Relaxed structures from a DFT study of the midpoint of the slip by 1/6[11-2] on (111) in a random fcc Ag0.75Au0.25 alloy

They can include metastable forms and reference structures, such as a clean host or a free molecule. Learned potentials proposed many of the starting structures, and made any amorphous part.

The alloy (54 Ag and 18 Au atoms), relaxed in r2SCAN with the slip held at 50% of its length:
72
Lattice="8.7149 -5.0316 0 0 10.0631 0 -0.7262 0.4193 14.3092" pbc="T T T"
Ag 6.533 -3.767 1.328
Ag 2.167 -1.252 1.324
Ag 5.094 -1.259 1.329
Ag 8.003 -1.252 1.332
Au 0.728 1.263 1.33
Ag 6.53 1.252 1.335
Ag 2.194 3.762 1.332
Au 5.083 3.768 1.331
Ag 7.969 3.781 1.326
Ag 0.726 6.294 1.325
Ag 3.627 6.29 1.328
Au 3.635 1.235 1.371
Au 5.089 -2.916 3.694
Ag 7.998 -2.925 3.704
Ag 3.63 -0.431 3.716
Ag 6.551 -0.418 3.706
Ag 2.175 2.095 3.721
Ag 5.087 2.086 3.716
Ag 7.985 2.094 3.7
Ag 0.729 4.619 3.706
Ag 3.631 4.616 3.707
Au 6.546 4.609 3.714
Au 2.159 7.125 3.692
Ag 0.715 9.647 3.703
Ag 8.001 -4.615 6.079
Au 3.618 -2.084 6.089
Ag 6.535 -2.084 6.073
Ag 2.178 0.418 6.078
Ag 5.081 0.429 6.088
Ag 7.976 0.418 6.079
Ag 0.723 2.94 6.078
Au 3.633 2.932 6.074
Ag 6.544 2.929 6.082
Ag 2.178 5.445 6.082
Au 5.096 5.457 6.082
Ag 0.725 7.954 6.076
Ag 7.973 -1.257 8.45
Au 0.725 1.244 8.443
Ag 5.093 3.778 8.45
Ag 0.715 6.281 8.447
Ag 3.634 6.291 8.449
Ag 2.186 8.798 8.449
Au 6.542 -3.769 8.452
Ag 5.08 -1.248 8.455
Ag 3.629 1.27 8.458
Ag 6.536 1.265 8.458
Au 2.162 3.788 8.453
Ag 7.999 3.762 8.452
Ag 7.973 -2.949 10.82
Ag 3.641 -0.417 10.825
Ag 6.534 -0.414 10.812
Au 2.173 2.094 10.833
Ag 5.08 2.106 10.826
Ag 7.995 2.101 10.817
Ag 0.717 4.62 10.819
Au 3.631 4.619 10.833
Ag 6.537 4.601 10.834
Ag 2.193 7.131 10.82
Ag 5.084 7.12 10.822
Au 0.741 9.622 10.836
Ag 3.643 -2.097 13.205
Ag 6.529 -2.104 13.192
Ag 2.195 0.429 13.207
Au 5.101 0.408 13.19
Au 7.998 0.433 13.192
Au 0.694 2.945 13.181
Ag 3.617 2.929 13.213
Ag 6.545 2.921 13.203
Ag 5.077 5.441 13.201
Ag 7.988 5.442 13.202
Ag 2.172 5.464 13.201
Ag 0.737 7.974 13.199

The alloy (54 Ag and 18 Au atoms), relaxed in r2SCAN with the slip held at 50% of its length:
72
Lattice="8.7149 -5.0316 0 0 10.0631 0 0 -0.8386 14.309" pbc="T T T"
Ag 7.247 -4.186 1.248
Ag 2.896 -1.66 1.247
Au 1.442 0.84 1.245
Au 4.365 0.823 1.247
Au 5.812 3.341 1.232
Ag 5.806 -1.674 1.257
Ag 7.27 0.824 1.253
Ag 2.915 3.342 1.251
Ag 0.009 3.352 1.251
Ag 8.709 3.362 1.253
Ag 1.462 5.879 1.251
Ag 4.357 5.871 1.26
Ag 4.348 -1.7 3.694
Ag 7.268 -1.673 3.684
Ag 0.014 0.849 3.691
Ag 2.909 0.836 3.682
Ag 5.807 0.823 3.692
Ag 8.704 0.839 3.687
Ag 1.454 3.366 3.698
Ag 4.367 3.367 3.692
Au 7.272 3.359 3.692
Au 2.884 5.861 3.692
Au 5.821 5.897 3.699
Ag 1.448 8.377 3.697
Ag 7.264 -3.338 6.064
Ag 2.905 -0.835 6.059
Ag 5.804 -0.829 6.073
Ag 8.699 -0.839 6.064
Ag 1.452 1.68 6.061
Au 4.359 1.675 6.054
Ag 7.268 1.673 6.064
Ag 2.904 4.185 6.072
Au 5.825 4.197 6.076
Ag 1.449 6.693 6.072
Au 4.346 6.719 6.088
Ag 0.013 9.222 6.064
Ag 5.808 -2.503 8.446
Ag 8.701 -2.514 8.44
Au 1.45 -0.015 8.427
Ag 4.354 0.011 8.442
Ag 7.263 0.006 8.444
Au 2.887 2.529 8.438
Ag 5.818 2.518 8.435
Ag 1.442 5.021 8.438
Ag 4.36 5.033 8.44
Au 7.269 5.038 8.442
Ag 0.009 7.535 8.44
Ag 2.912 7.542 8.437
Ag 8.703 -4.204 10.81
Ag 4.365 -1.679 10.812
Ag 7.259 -1.67 10.809
Au 2.901 0.837 10.814
Ag 5.81 0.846 10.805
Ag 7.263 3.345 10.817
Ag 1.443 3.362 10.813
Au 4.358 3.364 10.816
Ag 0.005 5.874 10.809
Ag 2.918 5.872 10.808
Ag 5.811 5.863 10.81
Au 1.463 8.362 10.822
Ag 7.256 -3.36 13.18
Au 5.814 -0.853 13.173
Ag 2.909 -0.836 13.178
Au 1.438 1.688 13.178
Ag 4.359 1.676 13.176
Ag 7.27 1.669 13.185
Au 0.009 4.207 13.187
Ag 2.906 4.203 13.194
Ag 5.805 4.188 13.187
Ag 8.709 4.191 13.186
Ag 1.457 6.712 13.19
Ag 4.364 6.7 13.196

The alloy (54 Ag and 18 Au atoms), relaxed in r2SCAN with the slip held at 50% of its length:
72
Lattice="8.7149 -5.0316 0 0 10.0631 0 0.7262 0.4193 14.3072" pbc="T T T"
Ag 5.818 -1.687 1.245
Ag 8.731 -1.676 1.235
Au 1.449 0.837 1.227
Ag 7.268 0.832 1.244
Ag 2.914 3.349 1.236
Au 5.804 3.354 1.225
Ag 8.702 3.365 1.236
Ag 1.45 5.878 1.23
Ag 4.354 5.871 1.235
Ag 7.255 5.876 1.231
Ag 2.894 8.391 1.232
Au 4.366 0.818 1.254
Ag 8.724 -3.349 3.606
Ag 4.361 -0.848 3.624
Ag 7.285 -0.83 3.606
Ag 2.895 1.665 3.608
Ag 5.808 1.681 3.618
Ag 8.712 1.68 3.609
Ag 1.456 4.194 3.617
Ag 4.352 4.19 3.612
Au 7.267 4.196 3.603
Au 2.886 6.695 3.589
Au 5.817 6.732 3.608
Ag 1.446 9.226 3.614
Ag 7.994 -2.084 6.047
Ag 3.632 0.415 6.047
Ag 2.183 2.934 6.049
Ag 7.988 2.94 6.05
Au 6.553 5.458 6.049
Ag 2.176 7.952 6.039
Au 5.083 -2.085 6.078
Ag 0.744 0.425 6.053
Ag 6.533 0.423 6.055
Au 5.075 2.927 6.059
Ag 0.706 5.45 6.055
Ag 3.621 5.448 6.051
Au 7.995 -3.77 8.426
Ag 3.637 -1.266 8.421
Ag 6.537 -1.245 8.439
Au 2.179 1.244 8.423
Ag 5.081 1.267 8.433
Ag 7.987 1.266 8.429
Ag 0.714 3.776 8.429
Au 3.613 3.79 8.43
Ag 6.544 3.778 8.423
Ag 2.166 6.282 8.421
Ag 5.086 6.289 8.422
Ag 0.735 8.793 8.419
Ag 6.538 -2.942 10.795
Au 2.19 -0.444 10.806
Ag 5.09 -0.419 10.801
Ag 7.983 -0.411 10.798
Ag 0.713 2.086 10.795
Au 3.628 2.095 10.81
Ag 6.536 2.102 10.798
Ag 2.169 4.621 10.8
Au 5.085 4.621 10.804
Ag 7.99 4.601 10.801
Ag 0.73 7.132 10.793
Ag 3.644 7.13 10.791
Ag 5.09 -2.102 13.178
Ag 7.984 -2.103 13.165
Ag 0.721 0.418 13.166
Ag 3.638 0.419 13.172
Au 6.54 0.402 13.172
Au 2.164 2.943 13.163
Ag 5.087 2.932 13.171
Ag 7.994 2.928 13.173
Ag 6.533 5.447 13.17
Au 0.733 5.465 13.171
Ag 3.63 5.462 13.176
Ag 2.181 7.973 13.172

The alloy (54 Ag and 18 Au atoms), relaxed in r2SCAN with the slip held at 50% of its length:
72
Lattice="8.7149 -5.0316 0 0 10.0631 0 -0.7262 0.4193 14.309" pbc="T T T"
Ag 7.256 -4.189 1.222
Ag 5.817 -1.688 1.224
Au 1.452 0.841 1.222
Au 4.366 0.819 1.233
Ag 7.271 0.829 1.227
Ag 0.015 3.355 1.221
Ag 2.915 3.35 1.225
Au 5.805 3.354 1.215
Ag 1.451 5.881 1.222
Ag 4.349 5.872 1.22
Ag -0.015 8.395 1.224
Ag 2.891 8.391 1.215
Au 5.816 -3.34 3.584
Ag 1.443 -0.832 3.596
Ag 4.357 -0.846 3.592
Ag 7.279 -0.84 3.593
Ag 0.007 1.689 3.599
Ag 2.902 1.674 3.598
Ag 5.818 1.665 3.585
Ag 1.453 4.199 3.599
Ag 4.355 4.196 3.597
Au 7.27 4.19 3.604
Ag -0.004 6.71 3.599
Au 2.883 6.703 3.583
Au 4.367 2.501 5.947
Au 4.334 -2.5 5.965
Ag 7.25 -2.506 5.967
Ag 0.013 -0.001 5.969
Ag 2.915 0.001 5.967
Ag 5.817 0.008 5.97
Ag 1.451 2.521 5.975
Ag 7.27 2.516 5.978
Ag -0.015 5.031 5.969
Ag 2.899 5.018 5.979
Au 5.815 5.04 5.979
Ag 1.457 7.543 5.973
Au 6.552 -3.781 8.424
Ag 2.178 -1.255 8.409
Ag 5.078 -1.262 8.408
Ag 7.974 -1.259 8.415
Au 0.738 1.246 8.403
Ag 3.63 1.272 8.405
Ag 6.537 1.257 8.421
Au 2.158 3.798 8.425
Ag 5.086 3.772 8.401
Ag 8 3.765 8.419
Ag 0.713 6.287 8.404
Ag 3.63 6.298 8.407
Ag 7.979 -2.945 10.785
Ag 3.64 -0.42 10.78
Ag 6.529 -0.415 10.782
Au 2.177 2.095 10.796
Ag 5.083 2.1 10.78
Ag 7.992 2.1 10.782
Ag 0.713 4.623 10.792
Au 3.635 4.624 10.79
Ag 6.536 4.599 10.793
Ag 2.191 7.132 10.781
Ag 5.087 7.119 10.781
Au 0.736 9.623 10.804
Ag 6.533 -2.104 13.152
Ag 2.186 0.419 13.159
Au 5.087 0.404 13.156
Au 7.995 0.433 13.159
Au 0.713 2.943 13.154
Ag 3.634 2.933 13.156
Ag 6.54 2.928 13.162
Ag 5.08 5.449 13.161
Ag 7.983 5.45 13.162
Ag 2.177 5.461 13.163
Ag 0.727 7.971 13.163
Ag 3.639 7.96 13.162

The alloy (54 Ag and 18 Au atoms), relaxed in r2SCAN with the slip held at 50% of its length:
72
Lattice="8.7149 -5.0316 0 0 10.0631 0 0 -0.8386 14.3077" pbc="T T T"
Ag 7.255 -4.19 1.208
Ag 2.892 -1.673 1.206
Ag 5.816 -1.688 1.214
Au 1.452 0.84 1.21
Au 4.367 0.82 1.223
Ag 7.27 0.829 1.216
Ag 0.014 3.355 1.207
Ag 2.915 3.351 1.211
Au 5.805 3.354 1.203
Ag 8.701 3.365 1.21
Ag 1.452 5.88 1.212
Ag 4.35 5.871 1.207
Au 5.816 -3.337 3.573
Ag 1.443 -0.834 3.584
Ag 4.355 -0.844 3.585
Ag 7.277 -0.839 3.582
Ag 0.007 1.686 3.581
Ag 2.906 1.672 3.584
Ag 5.814 1.666 3.583
Ag 8.71 1.676 3.584
Ag 1.453 4.2 3.582
Ag 4.358 4.196 3.583
Au 7.271 4.187 3.592
Au 2.885 6.707 3.57
Ag 1.451 2.522 5.945
Au 4.359 2.51 5.946
Ag 2.904 5.029 5.95
Au 4.346 -2.497 5.959
Ag 7.262 -2.505 5.952
Ag 0.011 -0.005 5.958
Ag 2.904 -0.001 5.952
Ag 5.806 0.01 5.964
Ag 8.702 -0.003 5.959
Ag 7.268 2.508 5.963
Au 5.822 5.036 5.958
Ag 1.45 7.534 5.955
Au 7.27 -4.197 8.332
Ag 2.903 -1.687 8.332
Ag 5.809 -1.669 8.333
Ag 8.706 -1.682 8.334
Au 1.456 0.834 8.31
Ag 4.344 0.849 8.338
Ag 7.26 0.838 8.337
Au 2.893 3.382 8.322
Ag 5.813 3.356 8.329
Ag 1.444 5.857 8.325
Ag 4.364 5.885 8.316
Ag 0.011 8.372 8.339
Ag 8.711 -4.197 10.761
Ag 4.358 -1.678 10.773
Ag 7.256 -1.659 10.772
Au 2.893 0.829 10.781
Ag 5.8 0.839 10.768
Ag 7.264 3.339 10.78
Ag 1.455 3.369 10.771
Au 4.36 3.361 10.773
Ag 0.003 5.873 10.769
Ag 2.924 5.877 10.761
Ag 5.816 5.864 10.762
Au 1.459 8.354 10.79
Ag 7.26 -3.361 13.135
Au 5.811 -0.857 13.145
Au 1.44 1.688 13.14
Ag 4.359 1.676 13.142
Au 0.009 4.206 13.145
Ag 2.905 4.206 13.148
Ag 5.806 4.191 13.143
Ag 8.71 4.195 13.145
Ag 4.364 6.703 13.149
Ag 2.911 -0.84 13.154
Ag 7.265 1.668 13.15
Ag 1.454 6.709 13.154

The alloy (54 Ag and 18 Au atoms), relaxed in r2SCAN with the slip held at 50% of its length:
72
Lattice="8.7149 -5.0316 0 0 10.0631 0 0.7262 0.4193 14.3077" pbc="T T T"
Ag 5.815 -1.689 1.2
Ag 8.729 -1.678 1.198
Au 1.453 0.835 1.2
Au 4.368 0.823 1.213
Ag 7.267 0.83 1.204
Ag 2.915 3.35 1.2
Au 5.809 3.357 1.196
Ag 8.7 3.364 1.196
Ag 1.453 5.88 1.194
Ag 4.347 5.871 1.19
Ag 7.26 5.877 1.201
Ag 2.89 8.39 1.186
Ag 8.724 -3.345 3.573
Ag 4.355 -0.847 3.572
Ag 7.276 -0.838 3.566
Ag 2.906 1.672 3.572
Ag 5.814 1.667 3.572
Ag 8.71 1.676 3.568
Ag 1.453 4.2 3.571
Ag 4.356 4.197 3.569
Au 7.273 4.19 3.581
Au 2.885 6.706 3.556
Au 5.815 6.725 3.56
Ag 1.444 9.228 3.571
Ag 7.261 -2.501 5.938
Ag 2.906 0.001 5.939
Ag 5.807 0.01 5.949
Ag 8.701 -0.002 5.944
Ag 1.451 2.52 5.94
Au 4.358 2.512 5.932
Ag 7.269 2.509 5.945
Ag 2.903 5.026 5.945
Au 5.821 5.037 5.945
Ag 8.727 5.028 5.943
Ag 1.451 7.533 5.94
Au 4.347 7.561 5.949
Ag 5.803 -1.666 8.319
Ag 8.702 -1.675 8.321
Au 1.45 0.828 8.301
Ag 7.265 0.845 8.324
Ag 4.357 0.852 8.322
Ag 8.724 3.341 8.316
Au 2.889 3.367 8.316
Ag 5.821 3.355 8.309
Ag 1.442 5.859 8.314
Ag 4.361 5.873 8.309
Au 7.266 5.875 8.311
Ag 2.909 8.379 8.306
Ag 8.695 -3.367 10.687
Ag 4.352 -0.838 10.686
Ag 7.252 -0.837 10.683
Au 2.9 1.676 10.7
Ag 5.816 1.678 10.692
Ag 8.728 1.679 10.689
Ag 1.45 4.197 10.697
Au 4.372 4.199 10.68
Ag 7.262 4.184 10.695
Ag 2.919 6.714 10.674
Ag 5.81 6.704 10.69
Au 1.459 9.214 10.694
Ag 5.081 -2.103 13.127
Ag 7.984 -2.101 13.122
Ag 0.725 0.418 13.13
Ag 3.645 0.426 13.133
Au 6.531 0.404 13.128
Au 2.167 2.93 13.139
Ag 7.99 2.929 13.132
Ag 5.096 2.95 13.129
Au 0.728 5.456 13.143
Ag 3.628 5.451 13.123
Ag 6.543 5.457 13.14
Ag 2.175 7.966 13.129

The alloy (54 Ag and 18 Au atoms), relaxed in r2SCAN with the slip held at 50% of its length:
72
Lattice="8.7151 -5.0317 0 0 10.0634 0 -0.7263 0.4193 14.31" pbc="T T T"
Ag 6.54 -3.769 1.317
Ag 2.183 -1.256 1.329
Au 5.071 -1.265 1.343
Ag 7.965 -1.267 1.322
Au 0.738 1.256 1.349
Au 3.652 1.253 1.348
Ag 6.542 1.261 1.341
Ag 2.159 3.771 1.337
Ag 5.082 3.782 1.326
Ag 7.998 3.778 1.326
Ag 0.722 6.288 1.326
Ag 3.62 6.282 1.33
Ag 7.995 -2.936 3.706
Au 3.621 -0.438 3.737
Ag 6.532 -0.423 3.709
Ag 2.192 2.1 3.711
Au 5.094 2.118 3.722
Au 7.993 2.094 3.697
Ag 0.719 4.614 3.698
Ag 3.633 4.627 3.7
Ag 6.543 4.626 3.696
Ag 2.169 7.119 3.71
Ag 5.085 7.124 3.698
Ag 0.726 9.637 3.711
Ag 6.539 -2.093 6.076
Ag 2.176 0.416 6.083
Ag 5.084 0.416 6.086
Ag 7.984 0.42 6.077
Ag 6.545 2.94 6.083
Au 0.727 2.95 6.059
Au 3.646 2.955 6.079
Ag 2.185 5.453 6.083
Ag 5.092 5.469 6.078
Au 7.982 5.452 6.085
Ag 0.718 7.956 6.083
Ag 3.625 7.959 6.079
Ag 5.086 -1.261 8.442
Ag 7.996 -1.252 8.446
Ag 7.986 3.767 8.448
Ag 2.173 8.804 8.447
Au 3.651 1.246 8.461
Ag 6.544 1.247 8.452
Au 0.723 1.259 8.458
Au 2.189 3.79 8.465
Ag 5.088 3.766 8.452
Ag 0.729 6.295 8.454
Ag 3.625 6.301 8.454
Ag 6.527 6.293 8.453
Ag 7.985 -2.942 10.809
Ag 3.631 -0.422 10.826
Ag 6.54 -0.416 10.814
Ag 2.173 2.096 10.821
Ag 5.084 2.083 10.841
Ag 7.987 2.094 10.826
Ag 0.73 4.627 10.815
Ag 3.632 4.613 10.83
Au 6.534 4.59 10.82
Ag 2.181 7.134 10.843
Au 5.075 7.127 10.811
Au 0.729 9.63 10.837
Ag 3.65 -2.1 13.209
Au 6.537 -2.094 13.166
Ag 2.182 0.425 13.194
Ag 5.093 0.415 13.212
Ag 7.991 0.429 13.194
Au 3.608 2.932 13.197
Ag 6.524 2.93 13.21
Au 0.701 2.951 13.178
Ag 5.085 5.44 13.196
Ag 7.991 5.449 13.209
Ag 2.175 5.451 13.208
Ag 0.733 7.967 13.208

The alloy (54 Ag and 18 Au atoms), relaxed in r2SCAN with the slip held at 50% of its length:
72
Lattice="8.7151 -5.0317 0 0 10.0634 0 0 -0.8386 14.3099" pbc="T T T"
Au 5.802 -1.705 1.238
Ag 8.714 -1.687 1.244
Au 4.371 0.85 1.244
Ag 5.808 3.37 1.244
Ag 4.345 5.858 1.249
Ag 0.005 8.395 1.239
Ag 7.262 -4.199 1.254
Ag 2.91 -1.674 1.251
Au 1.452 0.831 1.259
Ag 7.261 0.842 1.264
Ag 2.898 3.351 1.26
Ag 1.445 5.88 1.252
Au 4.358 -1.704 3.704
Ag 7.247 -1.67 3.683
Ag 0.004 0.841 3.692
Ag 2.915 0.843 3.685
Au 5.807 0.87 3.711
Ag 1.443 3.362 3.691
Ag 4.364 3.374 3.693
Ag 7.278 3.365 3.683
Au 0.003 5.865 3.694
Ag 2.899 5.856 3.695
Ag 5.811 5.862 3.688
Ag 1.457 8.367 3.695
Au 1.454 1.689 6.045
Ag 7.265 -3.346 6.061
Ag 2.904 -0.842 6.059
Ag 5.808 -0.841 6.07
Ag 8.708 -0.841 6.065
Au 4.368 1.699 6.067
Ag 7.269 1.681 6.071
Ag 2.912 4.196 6.073
Ag 5.821 4.211 6.072
Au 8.711 4.196 6.071
Ag 1.446 6.695 6.075
Ag 4.352 6.701 6.068
Ag 5.813 -2.518 8.43
Au 1.448 0.001 8.449
Au 4.375 -0.012 8.446
Ag 7.269 -0.014 8.441
Ag 0.009 2.521 8.436
Ag 5.814 2.508 8.438
Ag 8.711 2.509 8.433
Ag 1.455 5.035 8.441
Ag 4.354 5.045 8.442
Ag 7.256 5.036 8.443
Ag 2.898 7.549 8.433
Au 2.915 2.53 8.453
Ag 8.706 -4.194 10.812
Ag 4.356 -1.681 10.813
Ag 7.265 -1.677 10.812
Ag 2.901 0.836 10.809
Ag 5.814 0.825 10.821
Au 7.259 3.332 10.804
Ag 1.456 3.368 10.807
Ag 4.358 3.359 10.813
Ag 0.001 5.865 10.811
Ag 2.906 5.875 10.821
Au 5.805 5.873 10.802
Au 1.453 8.371 10.822
Au 7.256 -3.348 13.181
Ag 2.904 -0.838 13.183
Ag 5.81 -0.834 13.192
Ag 8.714 -0.827 13.187
Au 1.442 1.692 13.169
Au 4.351 1.682 13.17
Ag 7.263 1.672 13.192
Ag 2.899 4.191 13.196
Ag 5.813 4.184 13.179
Ag 8.714 4.19 13.187
Ag 1.461 6.702 13.19
Ag 4.357 6.697 13.182

The alloy (54 Ag and 18 Au atoms), relaxed in r2SCAN with the slip held at 50% of its length:
72
Lattice="8.7151 -5.0317 0 0 10.0634 0 0.7263 0.4193 14.3086" pbc="T T T"
Au 5.818 -1.69 1.23
Ag 8.713 -1.681 1.241
Au 1.439 0.829 1.243
Au 4.36 0.842 1.235
Ag 7.27 0.848 1.238
Ag 2.894 3.356 1.241
Ag 5.802 3.358 1.225
Ag 8.721 3.357 1.225
Ag 1.455 5.878 1.241
Ag 4.347 5.862 1.242
Ag 7.255 5.86 1.235
Ag 2.914 8.387 1.23
Ag 8.71 -3.367 3.613
Au 4.367 -0.843 3.616
Ag 7.269 -0.838 3.614
Ag 2.905 1.677 3.6
Au 5.814 1.692 3.617
Au 8.722 1.682 3.605
Ag 1.454 4.193 3.604
Ag 4.358 4.203 3.608
Ag 7.254 4.189 3.595
Ag 2.901 6.714 3.624
Ag 5.811 6.708 3.606
Ag 1.451 9.22 3.622
Ag 5.075 -2.102 6.048
Ag 7.987 -2.09 6.049
Ag 3.625 0.415 6.047
Au 2.173 2.943 6.033
Ag 0.721 5.456 6.047
Ag 6.547 5.461 6.043
Au 0.72 0.424 6.062
Ag 6.537 0.421 6.061
Au 5.096 2.945 6.052
Ag 8.006 2.947 6.052
Ag 3.637 5.447 6.058
Ag 2.178 7.961 6.068
Ag 7.979 -3.771 8.429
Ag 3.628 -1.257 8.423
Ag 6.539 -1.261 8.415
Au 5.101 1.244 8.435
Ag 7.997 1.247 8.427
Au 2.176 1.26 8.442
Ag 0.733 3.78 8.423
Au 3.641 3.789 8.441
Ag 6.539 3.765 8.421
Ag 2.181 6.293 8.427
Ag 5.08 6.302 8.424
Ag 0.723 8.8 8.425
Au 6.531 -2.933 10.789
Au 2.18 -0.434 10.812
Ag 5.083 -0.423 10.802
Ag 7.991 -0.419 10.799
Ag 0.717 2.095 10.8
Ag 3.628 2.095 10.798
Ag 6.54 2.084 10.807
Ag 2.183 4.625 10.792
Ag 5.085 4.616 10.799
Au 7.983 4.591 10.788
Ag 0.726 7.123 10.797
Ag 3.633 7.132 10.807
Ag 5.088 -2.107 13.172
Au 7.984 -2.092 13.17
Ag 0.723 0.414 13.173
Ag 3.629 0.42 13.169
Ag 6.537 0.427 13.178
Au 2.165 2.95 13.158
Au 5.074 2.937 13.162
Ag 7.989 2.933 13.173
Ag 6.537 5.44 13.168
Ag 0.727 5.463 13.171
Ag 3.627 5.451 13.181
Ag 2.189 7.96 13.176

The alloy (54 Ag and 18 Au atoms), relaxed in r2SCAN with the slip held at 50% of its length:
72
Lattice="8.7151 -5.0317 0 0 10.0634 0 -0.7263 0.4193 14.3086" pbc="T T T"
Ag 2.91 -1.68 1.215
Au 5.817 -1.691 1.216
Au 1.442 0.831 1.236
Au 4.359 0.841 1.225
Ag 7.269 0.847 1.222
Ag -0.002 3.351 1.221
Ag 2.894 3.356 1.228
Ag 5.805 3.363 1.219
Ag 1.454 5.877 1.224
Ag 4.349 5.862 1.228
Ag 7.258 5.862 1.227
Ag 0.003 8.387 1.213
Au 4.357 -0.858 3.599
Ag 7.263 -0.843 3.588
Ag 0.002 1.678 3.6
Ag 2.91 1.68 3.594
Au 5.819 1.693 3.594
Ag 1.451 4.199 3.59
Ag 4.357 4.207 3.599
Ag 7.266 4.202 3.596
Au 0.004 6.708 3.589
Ag 2.896 6.703 3.609
Ag 5.808 6.708 3.592
Ag 1.453 9.217 3.599
Ag 7.261 -2.513 5.971
Au -0.001 0.006 5.969
Ag 2.917 -0.002 5.964
Ag 5.818 -0.007 5.965
Au 1.447 2.538 5.951
Au 4.371 2.518 5.961
Ag 7.264 2.518 5.977
Ag -0.008 5.035 5.964
Ag 2.909 5.028 5.985
Ag 5.814 5.046 5.974
Ag 1.444 7.548 5.977
Ag 4.353 7.545 5.968
Ag 6.527 -3.764 8.415
Ag 2.176 -1.254 8.404
Ag 5.084 -1.261 8.404
Ag 7.984 -1.253 8.413
Au 3.664 1.247 8.42
Ag 6.549 1.242 8.413
Au 0.727 1.267 8.421
Au 2.172 3.785 8.438
Ag 5.087 3.764 8.403
Ag 7.991 3.773 8.402
Ag 0.729 6.286 8.409
Ag 3.626 6.297 8.411
Ag 7.982 -2.937 10.789
Ag 3.629 -0.423 10.787
Ag 6.536 -0.419 10.791
Ag 2.179 2.093 10.787
Ag 5.091 2.084 10.794
Ag 7.99 2.092 10.779
Ag 0.725 4.626 10.789
Ag 3.632 4.614 10.786
Au 6.532 4.592 10.772
Ag 2.18 7.132 10.791
Au 5.076 7.13 10.782
Au 0.727 9.631 10.793
Au 0.715 2.948 13.146
Au 6.53 -2.093 13.158
Ag 2.176 0.42 13.157
Ag 5.082 0.426 13.165
Ag 7.988 0.433 13.158
Au 3.624 2.937 13.151
Ag 6.536 2.934 13.16
Ag 5.085 5.439 13.157
Ag 7.987 5.445 13.163
Ag 2.176 5.451 13.169
Ag 0.735 7.96 13.159
Ag 3.634 7.957 13.16

The alloy (54 Ag and 18 Au atoms), relaxed in r2SCAN with the slip held at 50% of its length:
72
Lattice="8.7151 -5.0317 0 0 10.0634 0 0 -0.8386 14.3099" pbc="T T T"
Ag 7.257 -4.201 1.214
Ag 2.912 -1.679 1.205
Au 5.817 -1.688 1.203
Ag 8.712 -1.681 1.209
Au 1.443 0.832 1.224
Au 4.361 0.841 1.212
Ag 7.268 0.849 1.208
Ag 2.893 3.354 1.212
Ag 5.805 3.362 1.204
Ag 1.453 5.875 1.213
Ag 4.348 5.861 1.216
Ag 0.003 8.388 1.2
Ag 5.808 -3.355 3.579
Au 4.356 -0.858 3.591
Ag 1.451 -0.849 3.586
Ag 7.26 -0.84 3.578
Ag 0.003 1.677 3.586
Ag 2.916 1.678 3.581
Au 5.818 1.696 3.588
Ag 1.451 4.198 3.574
Ag 4.359 4.208 3.581
Ag 7.267 4.202 3.58
Au 0.002 6.706 3.576
Ag 2.895 6.703 3.591
Ag 2.902 -0.009 5.947
Au 1.452 2.534 5.925
Au 4.373 2.536 5.948
Au 8.708 -5.032 5.963
Ag 4.351 -2.522 5.957
Ag 7.264 -2.508 5.954
Ag 5.806 -0.002 5.953
Ag 8.711 -0.001 5.953
Ag 7.272 2.519 5.961
Ag 2.915 5.034 5.963
Ag 5.82 5.05 5.959
Ag 1.445 7.535 5.963
Ag 7.257 -4.183 8.333
Ag 2.897 -1.677 8.334
Ag 5.808 -1.669 8.32
Au 1.442 0.848 8.329
Au 4.362 0.823 8.33
Ag 7.266 0.825 8.323
Ag 5.816 3.34 8.325
Ag 0.005 3.365 8.331
Au 2.916 3.36 8.34
Ag 1.463 5.868 8.329
Ag 4.364 5.881 8.335
Ag 0.005 8.381 8.333
Ag 4.352 -1.692 10.776
Ag 7.255 -1.671 10.765
Ag 0.004 0.84 10.768
Ag 2.897 0.83 10.764
Ag 5.804 0.833 10.771
Ag 8.708 0.833 10.767
Au 7.267 3.345 10.765
Ag 1.456 3.374 10.767
Ag 4.361 3.362 10.777
Ag 2.908 5.867 10.783
Au 5.813 5.877 10.769
Au 1.457 8.354 10.794
Au 7.26 -3.347 13.144
Ag 2.903 -0.838 13.147
Ag 5.807 -0.828 13.149
Ag 8.712 -0.827 13.142
Au 1.441 1.693 13.129
Au 4.346 1.679 13.136
Ag 7.261 1.677 13.146
Ag 5.813 4.182 13.146
Ag 2.902 4.192 13.155
Ag 1.461 6.694 13.159
Ag 4.362 6.695 13.152
Ag 0.001 9.223 13.155
